Relaxed crystal structures

Ni2GaAlS5 (P4/nmm), relaxed in r2SCAN+rVV10:
{"group": "P4/nmm", "origin": 2, "cell": {"a": 7.742, "c": 5.593}, "sites": [["Ni", "4d", 0, 0, 0], ["Ga", "2b", 0.75, 0.25, 0.5], ["Al", "2c", 0.25, 0.25, 0.3992], ["S", "2c", 0.25, 0.25, 0.7969], ["S", "8i", 0.25, 0.5333, 0.2346]]}

Ni2GaAlS5 (R3m), relaxed in r2SCAN+rVV10:
{"group": "R3m", "cell": {"a": 3.571, "c": 44.121}, "sites": [["S", "3a", 0, 0, 0], ["Ni", "3a", 0, 0, 0.3651], ["S", "3a", 0, 0, 0.7237], ["Ga", "3a", 0, 0, 0.7734], ["S", "3a", 0, 0, 0.1305], ["Ni", "3a", 0, 0, 0.6349], ["S", "3a", 0, 0, 0.2758], ["Al", "3a", 0, 0, 0.2266], ["S", "3a", 0, 0, 0.8705]]}

Ni2GaAlS5 (P63mc), relaxed in r2SCAN+rVV10:
{"group": "P6_3mc", "cell": {"a": 3.581, "c": 29.285}, "sites": [["S", "2b", "1/3", "2/3", 0.25], ["Ni", "2a", 0, 0, 0.2969], ["Ni", "2a", 0, 0, 0.2032], ["S", "2b", "1/3", "2/3", 0.835], ["Ga", "2b", "1/3", "2/3", 0.9099], ["S", "2b", "1/3", "2/3", 0.4456], ["S", "2b", "1/3", "2/3", 0.6643], ["Al", "2b", "1/3", "2/3", 0.5901], ["S", "2b", "1/3", "2/3", 0.056]]}

NiGaAlS4 (P4122), relaxed in r2SCAN+rVV10:
{"group": "P4_122", "cell": {"a": 7.004, "c": 9.939}, "sites": [["Ni", "4a", 0, 0.246, 0], ["Al", "4b", 0.5, 0.2424, 0], ["Ga", "4c", 0.2503, 0.2503, 0.375], ["S", "8d", 0.9847, 0.2487, 0.2412], ["S", "8d", 0.52, 0.25, 0.2413]]}

Ni2GaAlS5 (C2/m), relaxed in r2SCAN+rVV10:
{"group": "C2/m", "cell": {"a": 25.034, "b": 3.524, "c": 6.866, "beta": 98.16}, "sites": [["S", "4i", 0.4958, 0, 0.248], ["Ga", "4i", 0.0507, 0, 0.2767], ["Al", "4i", 0.6019, 0, 0.8023], ["S", "4i", 0.1067, 0, 0.0407], ["S", "4i", 0.1071, 0, 0.5696], ["Ni", "4i", 0.2009, 0, 0.1123], ["Ni", "4i", 0.2009, 0, 0.5897], ["S", "4i", 0.7073, 0, 0.3521], ["S", "4i", 0.6995, 0, 0.8584]]}

Ni2GaAlS5 (Cm), relaxed in r2SCAN+rVV10:
{"group": "Cm", "cell": {"a": 12.078, "b": 7.023, "c": 28.595, "beta": 98.12}, "sites": [["S", "2a", 0, 0, 0], ["S", "2a", 0.4973, 0, -0.0012], ["S", "4b", 0.258, 0.2411, -0.0022], ["Ni", "2a", 0.1881, 0, 0.0485], ["Al", "4b", 0.9327, 0.2545, 0.0489], ["S", "2a", 0.8778, 0, 0.0968], ["S", "4b", 0.6113, 0.2714, 0.0953], ["S", "2a", 0.366, 0, 0.0948], ["Ga", "2a", 0.7034, 0, 0.1209], ["Ni", "2a", 0.0534, 0, 0.1478], ["Ga", "2a", 0.4014, 0, 0.1768], ["S", "2a", 0.2263, 0, 0.2004], ["S", "4b", 0.993, 0.2274, 0.2009], ["S", "2a", 0.7371, 0, 0.2032], ["Ni", "2a", 0.919, 0, 0.2498], ["Al", "4b", 0.669, 0.2499, 0.2493], ["S", "2a", 0.6125, 0, 0.2985], ["S", "4b", 0.3455, 0.2707, 0.2978], ["S", "2a", 0.101, 0, 0.2957], ["Ga", "2a", 0.4384, 0, 0.3234], ["Ni", "2a", 0.7879, 0, 0.3502], ["Ga", "2a", 0.1362, 0, 0.3774], ["S", "2a", 0.9616, 0, 0.4023], ["S", "4b", 0.7275, 0.228, 0.4028], ["S", "2a", 0.4723, 0, 0.4053], ["Ni", "2a", 0.6538, 0, 0.4518], ["Al", "4b", 0.4038, 0.2502, 0.4512], ["S", "2a", 0.3478, 0, 0.5006], ["S", "4b", 0.0802, 0.2711, 0.5], ["S", "2a", 0.8356, 0, 0.4972], ["Ga", "2a", 0.1732, 0, 0.5248], ["Ni", "2a", 0.5228, 0, 0.5527], ["Ga", "2a", 0.8707, 0, 0.5789], ["S", "2a", 0.6977, 0, 0.6045], ["S", "4b", 0.462, 0.2297, 0.605], ["S", "2a", 0.2074, 0, 0.607], ["Ni", "2a", 0.386, 0, 0.6539], ["Al", "4b", 0.1402, 0.246, 0.653], ["S", "2a", 0.0842, 0, 0.7043], ["S", "4b", 0.8144, 0.2716, 0.7042], ["S", "2a", 0.5675, 0, 0.6948], ["Ga", "2a", 0.9096, 0, 0.7303], ["Ni", "2a", 0.2577, 0, 0.7586], ["Ga", "2a", 0.5979, 0, 0.7732], ["S", "2a", 0.4401, 0, 0.8086], ["S", "4b", 0.1918, 0.2475, 0.8093], ["S", "2a", 0.9413, 0, 0.8106], ["Ni", "2a", 0.2926, 0, 0.8618], ["Ni", "2a", 0.7925, 0, 0.854], ["Ni", "4b", 0.5372, 0.2549, 0.8533], ["S", "2a", 0.6388, 0, 0.903], ["S", "2a", 0.1373, 0, 0.904], ["S", "4b", 0.8904, 0.2478, 0.9039], ["Ni", "2a", 0.3219, 0, 0.9525], ["Ni", "2a", 0.8185, 0, 0.9506], ["Ni", "4b", 0.5729, 0.2449, 0.9497]]}

Ni2GaAlS5 (P-3m1), relaxed in r2SCAN+rVV10:
{"group": "P-3m1", "cell": {"a": 3.58, "c": 29.317}, "sites": [["Ni", "1a", 0, 0, 0], ["S", "2d", "1/3", "2/3", 0.041], ["Ga", "2d", "1/3", "2/3", 0.1158], ["S", "2d", "1/3", "2/3", 0.8486], ["S", "2d", "1/3", "2/3", 0.2616], ["Al", "2d", "1/3", "2/3", 0.7041], ["S", "2d", "1/3", "2/3", 0.6301], ["Ni", "2c", 0, 0, 0.4088], ["S", "2d", "1/3", "2/3", 0.456], ["Ni", "1b", 0, 0, 0.5]]}

Ni2GaAlS5 (Pmma), relaxed in r2SCAN+rVV10:
{"group": "Pmma", "cell": {"a": 29.293, "b": 3.581, "c": 6.201}, "sites": [["S", "2e", 0.25, 0, 0.3329], ["S", "2f", 0.25, 0.5, 0.8341], ["Ni", "4i", 0.2969, 0, 0.0012], ["Ni", "4j", 0.2967, 0.5, 0.4992], ["S", "4i", 0.3344, 0, 0.667], ["S", "4j", 0.3362, 0.5, 0.1667], ["Ga", "4i", 0.4092, 0, 0.6677], ["Al", "4j", 0.4105, 0.5, 0.1665], ["S", "4i", 0.4446, 0, 0.3322], ["S", "4j", 0.445, 0.5, 0.8349]]}

Ni2GaAlS5 (C2/m), relaxed in r2SCAN+rVV10:
{"group": "C2/m", "cell": {"a": 12.081, "b": 7.004, "c": 28.374, "beta": 98.18}, "sites": [["Ni", "2a", 0, 0, 0], ["Ga", "4i", 0.3487, 0, 0.0272], ["S", "4i", 0.1747, 0, 0.0522], ["S", "8j", 0.9419, 0.2295, 0.0531], ["S", "4i", 0.686, 0, 0.0553], ["Ni", "4i", 0.8681, 0, 0.1013], ["Al", "8j", 0.6184, 0.25, 0.102], ["S", "4i", 0.5615, 0, 0.1515], ["S", "8j", 0.2945, 0.2727, 0.151], ["S", "4i", 0.0501, 0, 0.1482], ["Ga", "4i", 0.3864, 0, 0.1752], ["Ni", "4i", 0.7345, 0, 0.2048], ["Ga", "4i", 0.0843, 0, 0.2309], ["S", "4i", 0.9114, 0, 0.256], ["S", "8j", 0.6762, 0.2295, 0.2574], ["S", "4i", 0.4217, 0, 0.2582], ["Ni", "4i", 0.5993, 0, 0.3049], ["Al", "8j", 0.3552, 0.2451, 0.3042], ["S", "4i", 0.7869, 0, 0.351], ["S", "4i", 0.29, 0, 0.3558], ["S", "8j", 0.0306, 0.2589, 0.357], ["Ga", "4i", 0.47, 0, 0.4108], ["Ni", "4i", 0.9657, 0, 0.4033], ["Ni", "8j", 0.7174, 0.2485, 0.4039], ["S", "4i", 0.1498, 0, 0.4506], ["S", "4i", 0.6584, 0, 0.4513], ["S", "8j", 0.396, 0.2613, 0.4513], ["Ni", "2c", 0, 0, 0.5], ["Ni", "4f", 0.25, 0.25, 0.5]]}

NiGaAlS4 (Imma), relaxed in r2SCAN+rVV10:
{"group": "Imma", "cell": {"a": 7.063, "b": 6.99, "c": 9.866}, "sites": [["Ni", "4a", 0, 0, 0], ["Al", "4d", 0.25, 0.25, 0.75], ["Ga", "4e", 0, 0.25, 0.3848], ["S", "8h", 0, 0.9857, 0.2426], ["S", "8i", 0.2712, 0.25, 0.5101]]}

Ni2GaAlS5 (Pmc21), relaxed in r2SCAN+rVV10:
{"group": "Pmc2_1", "cell": {"a": 3.584, "b": 6.184, "c": 29.124}, "sites": [["S", "2a", 0, 0.3244, 0.2504], ["S", "2b", 0.5, 0.8268, 0.25], ["Ni", "2a", 0, -0.0047, 0.2997], ["Ni", "2b", 0.5, 0.4881, 0.2978], ["S", "2a", 0, 0.6572, 0.3365], ["S", "2b", 0.5, 0.1591, 0.3373], ["Ga", "2a", 0, 0.6579, 0.4124], ["Ga", "2b", 0.5, 0.1579, 0.4133], ["S", "2a", 0, 0.3249, 0.4481], ["S", "2b", 0.5, 0.8235, 0.4478], ["Al", "2a", 0, -0.0028, 0.1997], ["Ni", "2b", 0.5, 0.493, 0.2017], ["S", "2a", 0, 0.6598, 0.1625], ["S", "2b", 0.5, 0.1634, 0.1614], ["Al", "2a", 0, 0.6739, 0.0844], ["Ni", "2b", 0.5, 0.1943, 0.0849], ["S", "2a", 0, 0.3415, 0.0545], ["S", "2b", 0.5, 0.8514, 0.057]]}

Ni2GaAlS5 (P63mc), relaxed in r2SCAN:
{"group": "P6_3mc", "cell": {"a": 3.595, "c": 29.884}, "sites": [["S", "2b", "1/3", "2/3", 0.25], ["Ni", "2a", 0, 0, 0.2961], ["Ni", "2a", 0, 0, 0.204], ["S", "2b", "1/3", "2/3", 0.8336], ["Ga", "2b", "1/3", "2/3", 0.9071], ["S", "2b", "1/3", "2/3", 0.442], ["S", "2b", "1/3", "2/3", 0.6657], ["Al", "2b", "1/3", "2/3", 0.593], ["S", "2b", "1/3", "2/3", 0.0597]]}

Ni2GaAlS5 (P3m1), relaxed in r2SCAN+rVV10:
{"group": "P3m1", "cell": {"a": 3.578, "c": 14.65}, "sites": [["S", "1b", "1/3", "2/3", 0.5], ["Ni", "1a", 0, 0, 0.5938], ["Ni", "1a", 0, 0, 0.4068], ["S", "1c", "2/3", "1/3", 0.67], ["Ga", "1c", "2/3", "1/3", 0.8199], ["S", "1b", "1/3", "2/3", 0.8913], ["S", "1c", "2/3", "1/3", 0.3283], ["Al", "1c", "2/3", "1/3", 0.1797], ["S", "1a", 0, 0, 0.1111]]}

Ni2GaAlS5 (R3m), relaxed in r2SCAN+rVV10:
{"group": "R3m", "cell": {"a": 3.541, "c": 87.101}, "sites": [["Ni", "3a", 0, 0, 0], ["Ni", "3a", 0, 0, 0.0713], ["Ni", "3a", 0, 0, 0.2957], ["Ni", "3a", 0, 0, 0.7043], ["Ga", "3a", 0, 0, 0.4927], ["Ga", "3a", 0, 0, 0.9286], ["Al", "3a", 0, 0, 0.0993], ["Al", "3a", 0, 0, 0.8682], ["S", "3a", 0, 0, 0.046], ["S", "3a", 0, 0, 0.1474], ["S", "3a", 0, 0, 0.2146], ["S", "3a", 0, 0, 0.3203], ["S", "3a", 0, 0, 0.4123], ["S", "3a", 0, 0, 0.518], ["S", "3a", 0, 0, 0.5834], ["S", "3a", 0, 0, 0.6797], ["S", "3a", 0, 0, 0.7783], ["S", "3a", 0, 0, 0.9543]]}
